Relaxed point defects in WP3Si (R3m)

Each is one defect in a periodic cell, named by the atoms that it adds and removes. Nearby atoms may have rearranged, and its site needn't be the most stable one. Unless it was free, the lattice is the bulk crystal's, which may come from another functional.

One interstitial P atom (P55Si18W18, charge +2, atomic moments summing to 0.5 μB), loosely relaxed in r2SCAN+rVV10:
91
Lattice="-5.124 -8.875 0 5.124 -8.875 0 1.708 -4.9306 17.7395" pbc="T T T"
P -0.007 -15.75 1.115
P -1.715 -12.777 1.098
P 1.711 -12.785 1.094
P -3.418 -9.833 1.098
P -0.005 -9.832 1.128
P 3.403 -9.846 1.101
P -1.708 -6.883 1.092
P 1.688 -6.883 1.092
P -0.007 -3.919 1.122
W -0.013 -17.749 2.512
W -1.749 -14.746 2.503
W 1.726 -14.747 2.509
W -3.417 -11.787 2.525
W -0.002 -11.814 2.524
W 3.395 -11.801 2.533
W -1.732 -8.838 2.533
W 1.712 -8.841 2.529
W -0.015 -5.905 2.522
P -0.019 -15.745 3.859
P -1.722 -12.788 3.942
P -0.009 -3.92 3.941
P 1.696 -12.8 3.966
P -3.442 -9.823 3.97
P -0.011 -9.835 3.95
P 3.408 -9.832 3.969
P -1.726 -6.871 3.964
P 1.69 -6.874 3.95
Si -0.079 -15.727 6.042
Si -1.778 -12.76 6.179
Si 1.653 -12.79 6.214
Si -3.424 -9.854 6.227
Si -0.048 -9.865 6.201
Si 3.313 -9.873 6.218
Si -1.741 -6.915 6.21
Si 1.616 -6.904 6.185
Si -0.049 -3.931 6.181
P -1.771 -14.766 7.136
P -0.07 -17.669 7.152
P 1.609 -14.811 7.171
P -3.485 -11.818 7.246
P -0.061 -11.827 7.241
P 3.377 -11.833 7.249
P 1.639 -8.857 7.248
P -0.057 -5.89 7.239
P -1.735 -8.868 7.262
P -0.18 -15.943 8.992
P 3.45 -13.857 10.542
P -1.685 -10.914 10.522
P 1.75 -10.928 10.497
P 5.156 -10.911 10.542
P 0.012 -7.93 10.505
P 1.743 -5 10.537
P 1.757 -16.845 10.58
P 0.028 -13.914 10.593
P 3.535 -7.934 10.679
Si 1.677 -8.969 11.518
Si 1.779 -14.864 11.599
Si -3.384 -11.902 11.57
Si 0.028 -11.853 11.552
Si 3.445 -11.89 11.585
Si -1.628 -8.976 11.597
Si 0.029 -5.975 11.579
Si 0.11 -17.874 11.657
Si -1.706 -14.804 11.656
P 1.725 -20.717 13.811
P 3.46 -17.759 13.834
P 1.74 -14.798 13.822
P 5.148 -14.788 13.821
P 0.024 -11.84 13.808
P 3.448 -11.838 13.826
P 1.748 -8.87 13.776
P 0.041 -17.762 13.864
P -1.691 -14.786 13.866
W -1.689 -10.86 15.244
W 1.733 -10.826 15.23
W 0.055 -7.89 15.24
W 1.748 -16.747 15.258
W 0.044 -13.803 15.251
W 3.43 -13.811 15.252
W 5.159 -10.857 15.262
W 3.428 -7.898 15.25
W 1.717 -4.915 15.261
P 1.732 -20.704 16.683
P 0.026 -17.743 16.664
P 3.458 -17.75 16.655
P -1.685 -14.787 16.661
P 1.734 -14.786 16.689
P 5.139 -14.795 16.667
P 0.028 -11.826 16.654
P 3.426 -11.828 16.657
P 1.733 -8.876 16.679

W in place of one Si atom (P54Si17W19, charge -2), loosely relaxed in r2SCAN+rVV10:
90
Lattice="-5.124 -8.875 0 5.124 -8.875 0 1.708 -4.9306 17.7395" pbc="T T T"
P -0.017 -15.764 1.092
P -1.688 -12.793 1.063
P 1.739 -12.83 1.072
P -3.411 -9.854 1.101
P 0.012 -9.82 1.078
P 3.413 -9.84 1.09
P -1.699 -6.899 1.083
P 1.733 -6.863 1.112
P 0.034 -3.932 1.084
W 0.016 -11.811 2.434
W -0.007 -17.733 2.501
W 1.706 -14.803 2.479
W -1.678 -14.719 2.516
W -3.373 -11.829 2.497
W 3.447 -11.825 2.469
W -1.696 -8.865 2.499
W 1.711 -8.847 2.502
W -0.002 -5.893 2.496
P -0.015 -15.77 3.95
P 1.714 -12.814 3.858
P -3.418 -9.864 3.929
P 0.006 -9.89 3.926
P 3.403 -9.863 3.926
P -1.718 -6.893 3.927
P 1.727 -6.854 3.926
P 0.011 -3.925 3.929
P -1.615 -12.706 4.012
Si 1.285 -13.004 6.063
Si -0.058 -15.899 6.223
Si -3.482 -9.961 6.185
Si -0.158 -9.968 6.221
Si 3.274 -9.945 6.176
Si -1.771 -6.943 6.165
Si 1.657 -6.878 6.183
Si -0.123 -3.934 6.191
W -1.209 -12.659 6.434
P -1.727 -14.793 7.141
P -3.406 -11.951 7.069
P 3.112 -11.957 7.063
P 1.579 -8.885 7.138
P -0.099 -17.885 7.181
P 1.651 -14.888 7.186
P -1.822 -8.885 7.188
P -0.078 -5.924 7.173
P 0.212 -11.593 7.815
P 1.722 -16.776 10.528
P 0.022 -13.812 10.535
P 3.433 -13.816 10.531
P -1.686 -10.858 10.522
P 5.141 -10.863 10.514
P 0.019 -7.904 10.533
P 3.435 -7.897 10.526
P 1.722 -4.945 10.519
P 1.748 -10.85 10.556
Si -3.398 -11.848 11.546
Si 0.015 -17.77 11.553
Si -1.693 -14.802 11.552
Si 1.727 -14.807 11.56
Si 0.025 -11.838 11.561
Si 3.447 -11.848 11.569
Si -1.694 -8.89 11.555
Si 1.732 -8.881 11.567
Si 0.016 -5.932 11.557
P 1.726 -20.695 13.791
P 0.021 -17.737 13.798
P 3.439 -17.735 13.797
P -1.69 -14.771 13.794
P 1.73 -14.772 13.8
P 5.144 -14.774 13.801
P 0.023 -11.815 13.803
P 3.441 -11.818 13.805
P 1.732 -8.856 13.804
W 1.733 -16.744 15.223
W 0.016 -13.786 15.225
W 3.438 -13.779 15.231
W -1.692 -10.831 15.223
W 1.736 -10.826 15.23
W 5.146 -10.833 15.227
W 0.024 -7.87 15.227
W 3.437 -7.864 15.223
W 1.73 -4.909 15.228
P 0.02 -17.731 16.634
P 3.44 -17.738 16.638
P 1.725 -14.768 16.642
P 5.143 -14.772 16.649
P 0.019 -11.817 16.644
P 1.733 -8.856 16.646
P 1.724 -20.692 16.651
P -1.691 -14.773 16.655
P 3.439 -11.811 16.662

W in place of one Si atom (P54Si17W19, charge -4), loosely relaxed in r2SCAN+rVV10:
90
Lattice="-5.124 -8.875 0 5.124 -8.875 0 1.708 -4.9306 17.7395" pbc="T T T"
P 0.004 -15.762 1.074
P -1.7 -12.809 1.109
P 1.723 -12.81 1.112
P -3.411 -9.852 1.104
P 0.004 -9.838 1.079
P 3.425 -9.846 1.096
P -1.703 -6.889 1.116
P 1.72 -6.877 1.1
P 0.021 -3.938 1.072
W 0.004 -17.719 2.516
W -1.686 -14.787 2.524
W 1.703 -14.792 2.525
W -3.418 -11.829 2.525
W 0.008 -11.8 2.508
W 3.45 -11.822 2.509
W -1.692 -8.864 2.523
W 1.707 -8.86 2.506
W 0.01 -5.89 2.527
P -1.694 -12.806 3.94
P 1.72 -12.798 3.917
P 3.415 -9.853 3.929
P -3.415 -9.847 3.947
P 0.016 -9.847 3.941
P 1.717 -6.896 3.948
P 0.006 -15.772 3.971
P -1.706 -6.895 3.96
P 0.008 -3.933 3.962
Si -0.004 -15.794 6.219
Si -1.713 -12.829 6.184
Si 1.702 -12.819 6.157
Si -3.422 -9.869 6.199
Si -0.003 -9.869 6.177
Si 3.419 -9.873 6.167
Si -1.722 -6.919 6.218
Si 1.704 -6.919 6.197
Si -0.006 -3.955 6.205
P -0.01 -17.768 7.241
P -1.717 -14.797 7.226
P 1.695 -14.78 7.241
P -3.417 -11.841 7.221
P 0.001 -11.84 7.197
P 3.401 -11.839 7.208
P -1.709 -8.894 7.247
P 1.712 -8.892 7.22
P -0.005 -5.93 7.231
P 2.002 -16.632 9.474
P 3.202 -13.964 10.644
P -0.052 -13.816 10.575
P -1.76 -10.936 10.584
P 1.675 -10.87 10.584
P 3.464 -7.939 10.633
P 1.595 -5.012 10.559
P 5.11 -10.807 10.689
P -0.195 -8.033 10.676
W 0.652 -17.392 11.088
Si -1.776 -14.834 11.511
Si 3.39 -11.899 11.543
Si -0.126 -6.013 11.542
Si 1.459 -15.109 11.608
Si -3.48 -11.922 11.554
Si -0.043 -11.87 11.57
Si -2.099 -8.976 11.59
Si 1.684 -8.877 11.564
P 0.137 -17.667 13.658
P 1.716 -20.704 13.827
P 3.422 -17.745 13.838
P -1.702 -14.782 13.78
P 5.112 -14.797 13.802
P -0.004 -11.825 13.812
P 3.432 -11.813 13.8
P 1.746 -8.868 13.831
P 1.704 -14.779 13.875
W 5.13 -10.769 15.221
W 3.511 -7.868 15.222
W 1.711 -4.953 15.246
W 1.727 -16.77 15.297
W -0.031 -13.769 15.269
W 3.449 -13.763 15.264
W 1.718 -10.859 15.253
W -1.677 -10.833 15.271
W 0.013 -7.874 15.263
P 1.697 -20.697 16.617
P 1.712 -14.757 16.634
P 3.449 -11.792 16.65
P 1.763 -8.86 16.615
P 0.028 -17.728 16.674
P 3.448 -17.748 16.675
P -1.709 -14.801 16.656
P 5.135 -14.786 16.661
P 0.009 -11.819 16.681

W in place of one Si atom (P54Si17W19, charge -1, atomic moments summing to 0.8 μB), loosely relaxed in r2SCAN+rVV10:
90
Lattice="-5.124 -8.875 0 5.124 -8.875 0 1.708 -4.9306 17.7395" pbc="T T T"
P -0.01 -15.771 1.088
P -1.698 -12.795 1.063
P 1.723 -12.823 1.074
P -3.415 -9.851 1.089
P 0.01 -9.821 1.077
P 3.413 -9.849 1.093
P -1.704 -6.897 1.089
P 1.722 -6.87 1.1
P 0.006 -3.932 1.086
W 0.011 -11.808 2.447
W -0.001 -17.741 2.504
W 1.698 -14.791 2.49
W -1.688 -14.742 2.504
W -3.397 -11.82 2.486
W 3.419 -11.83 2.491
W -1.704 -8.873 2.503
W 1.709 -8.847 2.504
W -0.001 -5.894 2.502
P -0.013 -15.777 3.939
P 1.68 -12.819 3.899
P -3.418 -9.876 3.936
P 0.008 -9.873 3.93
P 3.405 -9.861 3.928
P -1.719 -6.899 3.926
P 1.728 -6.858 3.926
P 0.006 -3.924 3.934
P -1.65 -12.737 3.958
Si 1.342 -13.023 6.131
Si -0.032 -15.93 6.2
Si -3.429 -9.997 6.194
Si 3.315 -9.951 6.175
Si -0.043 -9.845 6.203
Si -1.762 -6.945 6.164
Si 1.69 -6.843 6.184
Si -0.123 -3.958 6.195
W -1.335 -12.632 6.338
P -1.675 -14.767 7.1
P 3.154 -11.956 7.095
P -0.05 -17.909 7.184
P 1.651 -14.925 7.214
P -3.443 -11.977 7.166
P -1.772 -8.897 7.186
P 1.679 -8.826 7.171
P -0.066 -5.94 7.181
P 0.207 -11.57 7.626
P 1.719 -16.779 10.533
P 0.017 -13.813 10.537
P 3.429 -13.819 10.53
P -1.692 -10.861 10.534
P 5.136 -10.862 10.523
P 0.014 -7.904 10.533
P 3.431 -7.9 10.528
P 1.717 -4.947 10.521
P 1.733 -10.853 10.554
Si 0.011 -17.769 11.557
Si -1.697 -14.804 11.552
Si 1.723 -14.808 11.559
Si -3.406 -11.852 11.55
Si 3.437 -11.851 11.563
Si 0.019 -11.843 11.566
Si -1.696 -8.89 11.557
Si 1.725 -8.882 11.565
Si 0.012 -5.933 11.557
P 1.722 -20.692 13.795
P 0.015 -17.732 13.802
P 3.433 -17.734 13.798
P -1.694 -14.771 13.794
P 1.725 -14.77 13.801
P 5.139 -14.772 13.801
P 0.018 -11.813 13.806
P 3.434 -11.815 13.802
P 1.725 -8.854 13.804
W 1.728 -16.741 15.227
W 0.012 -13.784 15.229
W 3.433 -13.778 15.232
W -1.696 -10.828 15.228
W 1.729 -10.824 15.232
W 5.139 -10.831 15.23
W 0.015 -7.868 15.229
W 3.429 -7.861 15.228
W 1.725 -4.909 15.229
P 1.72 -20.691 16.649
P 0.014 -17.729 16.635
P 3.433 -17.735 16.641
P 1.722 -14.766 16.642
P 0.014 -11.814 16.648
P 1.722 -8.853 16.647
P -1.696 -14.77 16.651
P 5.138 -14.772 16.65
P 3.432 -11.81 16.657

W in place of one Si atom (P54Si17W19, charge -3, atomic moments summing to 0.8 μB), loosely relaxed in r2SCAN+rVV10:
90
Lattice="-5.124 -8.875 0 5.124 -8.875 0 1.708 -4.9306 17.7395" pbc="T T T"
P 0.001 -15.76 1.082
P -1.7 -12.806 1.108
P 1.723 -12.809 1.101
P -3.411 -9.852 1.09
P 0.005 -9.837 1.09
P 3.427 -9.844 1.096
P -1.701 -6.886 1.11
P 1.717 -6.877 1.091
P 0.022 -3.934 1.081
W 0.01 -17.728 2.514
W -1.698 -14.783 2.523
W 1.706 -14.78 2.52
W -3.414 -11.82 2.523
W 0.013 -11.81 2.512
W 3.44 -11.824 2.509
W -1.703 -8.862 2.52
W 1.713 -8.851 2.51
W 0.013 -5.894 2.525
P -1.696 -12.806 3.941
P 1.721 -12.801 3.928
P 3.419 -9.852 3.928
P -3.414 -9.847 3.948
P 0.014 -9.846 3.934
P 0.004 -15.77 3.955
P -1.706 -6.892 3.952
P 1.715 -6.892 3.952
P 0.008 -3.931 3.956
Si -0.01 -15.807 6.199
Si -1.714 -12.845 6.186
Si 1.701 -12.837 6.166
Si -3.426 -9.887 6.194
Si 0.004 -9.892 6.169
Si 3.411 -9.892 6.166
Si -1.717 -6.931 6.204
Si 1.701 -6.931 6.198
Si -0.007 -3.971 6.201
P -0.018 -17.782 7.218
P -1.715 -14.813 7.223
P 1.693 -14.802 7.22
P -3.419 -11.856 7.22
P -0.001 -11.855 7.201
P 3.402 -11.855 7.21
P -1.701 -8.914 7.214
P 1.708 -8.907 7.214
P -0.008 -5.943 7.23
P 1.998 -16.667 9.517
P 3.195 -13.963 10.646
P -0.065 -13.81 10.58
P -1.755 -10.909 10.578
P 1.67 -10.861 10.581
P 5.047 -10.856 10.593
P 3.491 -7.915 10.642
P 1.595 -4.992 10.564
P -0.162 -8.004 10.663
W 0.677 -17.463 11.117
Si -1.785 -14.816 11.537
Si -3.504 -11.874 11.534
Si 1.451 -15.104 11.603
Si -0.041 -11.859 11.581
Si 3.362 -11.909 11.559
Si -2.018 -8.953 11.631
Si 1.707 -8.87 11.57
Si -0.123 -5.992 11.554
P 0.135 -17.668 13.67
P 1.7 -20.686 13.807
P -1.705 -14.776 13.8
P 5.112 -14.787 13.811
P -0.003 -11.817 13.82
P 3.43 -11.808 13.81
P 1.747 -8.861 13.829
P 3.438 -17.732 13.865
P 1.703 -14.782 13.862
W 5.137 -10.768 15.227
W 3.504 -7.877 15.224
W 1.704 -4.922 15.246
W 1.725 -16.753 15.302
W -0.015 -13.771 15.268
W 3.435 -13.767 15.265
W -1.692 -10.837 15.268
W 1.718 -10.841 15.257
W 0.034 -7.866 15.271
P 1.692 -20.685 16.633
P -1.709 -14.794 16.645
P 3.446 -11.791 16.647
P 1.768 -8.854 16.632
P 0.031 -17.725 16.677
P 3.452 -17.745 16.668
P 1.711 -14.752 16.653
P 5.134 -14.772 16.661
P 0.007 -11.813 16.675

W in place of one P atom (P53Si18W19, charge +3), loosely relaxed in r2SCAN+rVV10:
90
Lattice="-5.124 -8.875 0 5.124 -8.875 0 1.708 -4.9306 17.7395" pbc="T T T"
W 2.126 -4.666 0.376
P -0.033 -15.767 1.111
P 1.657 -12.812 1.077
P -3.441 -9.886 1.096
P -0.018 -9.908 1.087
P 3.398 -9.856 1.066
P 1.596 -7.011 1.066
P -1.769 -6.939 1.071
P -0.172 -3.977 1.079
W -0.16 -11.934 2.438
W -0.043 -17.771 2.504
W 1.68 -14.78 2.498
W -1.788 -14.717 2.474
W -3.401 -11.924 2.465
W 3.365 -11.783 2.509
W -1.731 -8.906 2.495
W 1.717 -8.917 2.508
W -0.075 -5.956 2.486
P -0.05 -15.776 3.906
P 1.604 -12.78 3.904
P -0.021 -9.973 3.889
P -3.446 -9.903 3.916
P -1.759 -6.935 3.948
P 1.688 -6.911 3.922
P -0.026 -3.95 3.918
P -1.77 -12.85 3.975
P 3.401 -9.858 3.976
Si -0.056 -15.809 6.169
Si -1.77 -12.867 6.237
Si 1.634 -12.848 6.169
Si -3.461 -9.915 6.176
Si -0.052 -9.931 6.156
Si 3.373 -9.899 6.222
Si -1.753 -6.944 6.192
Si 1.659 -6.939 6.182
Si -0.042 -3.989 6.18
P -0.028 -17.776 7.191
P -1.758 -14.85 7.221
P 1.653 -14.821 7.178
P -3.483 -11.867 7.226
P -0.052 -11.871 7.227
P 3.36 -11.889 7.185
P -1.747 -8.927 7.178
P 1.637 -8.917 7.181
P -0.044 -5.954 7.202
P 1.745 -16.756 10.533
P 0.02 -13.803 10.544
P 3.455 -13.778 10.534
P -1.682 -10.845 10.546
P 1.753 -10.835 10.543
P 5.162 -10.836 10.535
P 0.052 -7.887 10.534
P 3.455 -7.877 10.535
P 1.76 -4.914 10.563
Si 1.747 -14.78 11.53
Si 0.038 -11.826 11.543
Si -1.665 -8.867 11.538
Si 0.036 -5.911 11.532
Si 0.035 -17.743 11.552
Si -1.671 -14.799 11.584
Si -3.391 -11.817 11.578
Si 3.46 -11.814 11.568
Si 1.759 -8.868 11.564
P 1.719 -20.651 13.838
P 0.055 -17.704 13.811
P 3.48 -17.725 13.785
P -1.67 -14.791 13.847
P 5.168 -14.75 13.779
P 1.751 -14.727 13.778
P 0.047 -11.797 13.791
P 3.485 -11.756 13.83
P 1.795 -8.831 13.824
W 1.781 -16.7 15.221
W 0.048 -13.757 15.239
W 3.463 -13.768 15.221
W -1.656 -10.817 15.238
W 0.048 -7.833 15.223
W 1.729 -4.891 15.246
W 1.732 -10.81 15.254
W 5.17 -10.742 15.32
W 3.51 -7.885 15.325
P 3.48 -17.721 16.627
P 5.149 -14.756 16.641
P 1.756 -14.729 16.639
P 3.429 -11.829 16.642
P 1.698 -8.838 16.649
P 1.765 -20.678 16.667
P -1.674 -14.731 16.658
P 0.021 -11.808 16.656
P 0.295 -17.568 16.777

W in place of one P atom (P53Si18W19, charge +5), loosely relaxed in r2SCAN+rVV10:
90
Lattice="-5.124 -8.875 0 5.124 -8.875 0 1.708 -4.9306 17.7395" pbc="T T T"
W 1.898 -4.833 0.012
P -0.042 -15.747 1.097
P 1.633 -12.802 1.06
P -3.42 -9.906 1.098
P -0.015 -9.926 1.071
P 3.402 -9.876 1.102
P 1.7 -7.024 1.129
P -1.738 -6.911 1.121
P -0.103 -3.871 1.107
W -0.024 -17.755 2.505
W -1.789 -14.662 2.472
W 1.657 -14.731 2.5
W -3.345 -11.968 2.476
W -0.09 -11.883 2.514
W 3.355 -11.83 2.517
W -1.691 -8.934 2.497
W 1.687 -8.933 2.512
W 0.034 -5.878 2.465
P -0.063 -15.747 3.906
P -3.424 -9.924 3.902
P -1.712 -6.898 3.895
P 1.732 -6.902 3.921
P 0.019 -3.92 3.936
P -1.732 -12.838 4.014
P 1.623 -12.783 3.984
P -0.016 -9.947 3.969
P 3.409 -9.872 3.97
Si -0.036 -15.79 6.176
Si 1.664 -12.834 6.246
Si -3.435 -9.901 6.175
Si -0.029 -9.909 6.234
Si 3.39 -9.893 6.232
Si -1.724 -6.92 6.156
Si 1.693 -6.919 6.197
Si -0.008 -3.962 6.212
Si -1.742 -12.855 6.28
P -0.006 -17.763 7.175
P -1.73 -14.841 7.248
P 1.688 -14.83 7.186
P 3.399 -11.865 7.225
P -1.742 -8.885 7.18
P 1.678 -8.89 7.206
P -0.025 -5.943 7.192
P -0.033 -11.858 7.282
P -3.451 -11.838 7.251
P 1.728 -16.76 10.515
P 0.013 -13.804 10.541
P 3.429 -13.786 10.519
P -1.692 -10.85 10.544
P 1.739 -10.839 10.531
P 5.148 -10.849 10.525
P 0.034 -7.896 10.517
P 3.434 -7.877 10.525
P 1.75 -4.912 10.547
Si 0.016 -17.75 11.519
Si 1.73 -14.792 11.524
Si 0.031 -11.828 11.537
Si 3.442 -11.823 11.549
Si -1.686 -8.869 11.52
Si 1.74 -8.873 11.545
Si 0.02 -5.913 11.491
Si -1.684 -14.798 11.565
Si -3.402 -11.82 11.566
P 5.159 -14.754 13.744
P 1.722 -20.663 13.837
P 0.024 -17.726 13.782
P 3.446 -17.728 13.778
P -1.682 -14.781 13.835
P 1.727 -14.758 13.783
P 0.043 -11.799 13.794
P 3.459 -11.783 13.82
P 1.759 -8.847 13.814
W 1.732 -16.737 15.237
W 0.032 -13.754 15.245
W 3.471 -13.812 15.225
W -1.653 -10.821 15.242
W 0.008 -7.81 15.218
W 1.701 -4.911 15.243
W 1.725 -10.819 15.289
W 5.126 -10.759 15.3
W 3.473 -7.901 15.294
P 3.452 -17.722 16.624
P 1.737 -14.761 16.629
P 3.424 -11.906 16.627
P 1.645 -8.804 16.622
P 1.751 -20.684 16.65
P 5.142 -14.766 16.668
P -1.691 -14.743 16.654
P -0.001 -11.82 16.689
P 0.222 -17.598 16.788

W in place of one P atom (P53Si18W19, charge -1), loosely relaxed in r2SCAN+rVV10:
90
Lattice="-5.124 -8.875 0 5.124 -8.875 0 1.708 -4.9306 17.7395" pbc="T T T"
P 0.015 -15.756 1.099
P -1.694 -12.797 1.072
P 1.724 -12.785 1.089
P -3.402 -9.832 1.086
P 0.016 -9.834 1.107
P 3.426 -9.842 1.056
P -1.697 -6.874 1.051
P 1.717 -6.894 1.091
P 0.003 -3.916 1.097
W 0.001 -17.74 2.506
W -1.7 -14.758 2.508
W 1.742 -14.764 2.503
W -3.388 -11.806 2.506
W 0.006 -11.816 2.515
W 3.426 -11.782 2.52
W 1.749 -8.859 2.52
W -1.699 -8.826 2.507
W 0 -5.904 2.503
P 0.021 -15.759 3.922
P -1.696 -12.799 3.946
P 1.725 -12.797 3.942
P -3.403 -9.833 3.934
P 0.012 -9.831 3.939
P -1.696 -6.873 3.946
P 1.72 -6.882 3.933
P 0.017 -3.922 3.923
P 3.452 -9.828 3.983
Si 0.031 -15.754 6.17
Si -1.685 -12.822 6.188
Si 1.731 -12.809 6.196
Si -3.37 -9.873 6.18
Si 0.036 -9.864 6.197
Si -1.686 -6.892 6.19
Si 1.727 -6.908 6.177
Si 0.023 -3.947 6.168
Si 3.455 -9.853 6.258
P -1.688 -14.796 7.207
P 1.729 -14.789 7.233
P -3.397 -11.838 7.212
P 0.019 -11.831 7.223
P 3.453 -11.844 7.232
P -1.688 -8.863 7.225
P 1.729 -8.862 7.242
P 0.03 -5.909 7.212
P 0.097 -17.706 7.268
W 1.138 -16.963 9.969
P 3.348 -13.941 10.522
P 0.006 -13.741 10.523
P 1.732 -10.897 10.536
P 5.074 -10.944 10.548
P -1.774 -10.845 10.529
P -0.029 -7.979 10.536
P 1.688 -5.029 10.53
P 3.736 -7.849 10.56
Si 1.606 -15.088 11.329
Si -2.061 -8.806 11.381
Si -1.653 -14.755 11.539
Si 3.383 -11.988 11.54
Si -3.43 -11.928 11.51
Si 1.835 -8.893 11.456
Si -0.04 -6.006 11.523
Si -0.043 -11.788 11.559
Si 0.089 -17.981 11.75
P 3.353 -17.722 13.704
P 1.683 -14.826 13.694
P 1.736 -8.856 13.737
P 1.69 -20.71 13.767
P -1.701 -14.779 13.792
P 5.112 -14.791 13.79
P 3.409 -11.85 13.788
P -0.002 -11.802 13.819
P -0.011 -17.769 13.921
W 1.737 -16.724 15.244
W 0.022 -13.821 15.217
W 3.36 -13.818 15.209
W -1.755 -10.801 15.211
W 1.738 -10.802 15.221
W -0.013 -7.919 15.187
W 3.372 -7.859 15.248
W 1.724 -4.904 15.225
W 5.119 -10.906 15.259
P -0.004 -17.751 16.623
P 3.419 -17.732 16.643
P -1.701 -14.761 16.642
P 5.11 -14.802 16.591
P 3.395 -11.859 16.648
P -0.006 -11.805 16.59
P 1.685 -8.855 16.65
P 1.72 -20.707 16.659
P 1.7 -14.779 16.664

W in place of one P atom (P53Si18W19, charge -3), loosely relaxed in r2SCAN+rVV10:
90
Lattice="-5.124 -8.875 0 5.124 -8.875 0 1.708 -4.9306 17.7395" pbc="T T T"
P 0.018 -15.764 1.099
P -1.689 -12.806 1.105
P 1.723 -12.802 1.102
P 0.021 -9.861 1.106
P 3.43 -9.852 1.102
P -3.393 -9.845 1.096
P -1.699 -6.896 1.097
P 1.723 -6.909 1.101
P 0.004 -3.929 1.105
W 0.025 -17.733 2.524
W -1.691 -14.786 2.521
W 1.726 -14.769 2.521
W -3.4 -11.813 2.523
W 0.027 -11.813 2.534
W 3.426 -11.817 2.539
W -1.677 -8.868 2.525
W 1.726 -8.877 2.534
W 0.018 -5.91 2.519
P -1.692 -12.81 3.945
P 0.017 -3.938 3.949
P 0.022 -15.765 3.95
P 1.727 -12.819 3.977
P 0.016 -9.852 3.979
P -3.388 -9.84 3.962
P 3.455 -9.84 3.981
P -1.692 -6.895 3.952
P 1.726 -6.9 3.953
Si 0.034 -15.745 6.203
Si -1.676 -12.798 6.192
Si 1.743 -12.793 6.246
Si -3.36 -9.837 6.218
Si -1.676 -6.882 6.208
Si 1.738 -6.89 6.201
Si 0.031 -3.92 6.193
Si 0.011 -9.819 6.252
Si 3.458 -9.821 6.27
P -1.68 -14.768 7.231
P -3.38 -11.816 7.232
P 0.036 -5.888 7.231
P 0.1 -17.684 7.316
P 1.742 -14.796 7.281
P 0.017 -11.81 7.252
P 3.468 -11.812 7.261
P -1.708 -8.818 7.333
P 1.737 -8.841 7.277
W 1.469 -16.87 9.838
P 3.359 -13.854 10.53
P -0.002 -13.841 10.527
P 5.075 -10.889 10.543
P -1.767 -10.829 10.527
P -0.055 -7.946 10.53
P 3.439 -7.929 10.548
P 1.69 -4.984 10.544
P 1.671 -10.899 10.584
Si 1.684 -15.068 11.347
Si -1.978 -8.767 11.363
Si 0.08 -17.774 11.515
Si -1.697 -14.822 11.531
Si -3.441 -11.872 11.515
Si 1.682 -8.903 11.54
Si -0.049 -5.965 11.512
Si -0.09 -11.872 11.552
Si 3.393 -11.904 11.568
P 3.367 -17.733 13.717
P 1.696 -14.839 13.705
P 1.695 -20.706 13.776
P 0.001 -17.758 13.789
P -1.706 -14.798 13.792
P 5.109 -14.798 13.777
P -0.011 -11.835 13.805
P 3.4 -11.844 13.814
P 1.701 -8.878 13.791
W 1.706 -16.754 15.226
W 0.02 -13.822 15.217
W 3.385 -13.836 15.213
W 5.124 -10.854 15.237
W -1.728 -10.826 15.215
W 1.698 -10.841 15.238
W -0.026 -7.897 15.209
W 3.411 -7.89 15.231
W 1.702 -4.92 15.221
P 1.712 -20.705 16.639
P -0.001 -17.751 16.643
P 3.407 -17.744 16.635
P -1.703 -14.785 16.629
P 1.702 -14.805 16.644
P 5.113 -14.799 16.626
P 3.406 -11.855 16.636
P -0.017 -11.837 16.63
P 1.691 -8.866 16.639

W in place of one P atom (P53Si18W19, charge +2, atomic moments summing to 0.9 μB), loosely relaxed in r2SCAN+rVV10:
90
Lattice="-5.124 -8.875 0 5.124 -8.875 0 1.708 -4.9306 17.7395" pbc="T T T"
W 2.347 -4.55 0.595
P -0.04 -15.762 1.116
P 1.648 -12.808 1.076
P -3.438 -9.886 1.102
P -0.025 -9.913 1.08
P 3.399 -9.862 1.067
P 1.587 -6.955 1.054
P -1.773 -6.937 1.064
P -0.112 -4.011 1.062
W -0.17 -11.933 2.443
W -0.041 -17.768 2.508
W -1.791 -14.766 2.543
W 1.685 -14.786 2.496
W -3.426 -11.893 2.532
W 3.379 -11.808 2.5
W -1.733 -8.893 2.496
W 1.704 -8.903 2.499
W -0.086 -5.968 2.5
P -0.017 -15.793 3.93
P 1.605 -12.783 3.89
P -0.024 -9.968 3.881
P -3.445 -9.856 3.938
P -0.05 -3.973 3.942
P -1.766 -12.853 3.998
P 3.387 -9.871 3.952
P -1.767 -6.936 3.956
P 1.65 -6.937 3.952
Si -0.057 -9.938 6.149
Si -0.057 -15.825 6.184
Si -1.767 -12.871 6.246
Si 1.629 -12.859 6.155
Si -3.47 -9.916 6.189
Si 3.364 -9.909 6.201
Si -1.761 -6.954 6.2
Si 1.641 -6.955 6.202
Si -0.058 -4.005 6.193
P -0.047 -17.792 7.203
P -1.766 -14.858 7.222
P 1.648 -14.824 7.188
P -3.49 -11.876 7.224
P -0.047 -11.876 7.229
P 3.345 -11.892 7.183
P -1.748 -8.937 7.187
P 1.634 -8.938 7.187
P -0.059 -5.966 7.226
P 1.755 -16.747 10.523
P 0.023 -13.804 10.531
P 3.466 -13.776 10.526
P -1.685 -10.842 10.532
P 1.748 -10.835 10.537
P 5.165 -10.831 10.531
P 0.059 -7.877 10.526
P 3.458 -7.876 10.529
P 1.76 -4.91 10.559
Si 0.046 -17.734 11.543
Si 1.754 -14.771 11.525
Si 0.031 -11.828 11.534
Si -1.656 -8.864 11.529
Si 0.041 -5.905 11.542
Si -1.669 -14.796 11.577
Si -3.389 -11.814 11.576
Si 3.46 -11.811 11.559
Si 1.759 -8.867 11.557
P 1.702 -20.652 13.833
P 0.079 -17.685 13.792
P 3.5 -17.727 13.773
P -1.682 -14.797 13.835
P 1.76 -14.703 13.769
P 5.175 -14.746 13.788
P 0.013 -11.813 13.777
P 3.474 -11.756 13.813
P 1.788 -8.837 13.811
W 1.818 -16.679 15.189
W 0.035 -13.767 15.232
W 3.467 -13.751 15.221
W -1.673 -10.813 15.233
W 1.706 -10.825 15.219
W 0.057 -7.841 15.223
W 1.734 -4.888 15.246
W 5.159 -10.732 15.289
W 3.512 -7.885 15.289
P 3.483 -17.715 16.629
P 5.153 -14.755 16.639
P 1.759 -14.722 16.633
P 0.005 -11.815 16.643
P 3.404 -11.788 16.627
P 1.725 -8.874 16.633
P 1.736 -20.668 16.662
P 0.284 -17.564 16.689
P -1.683 -14.755 16.655
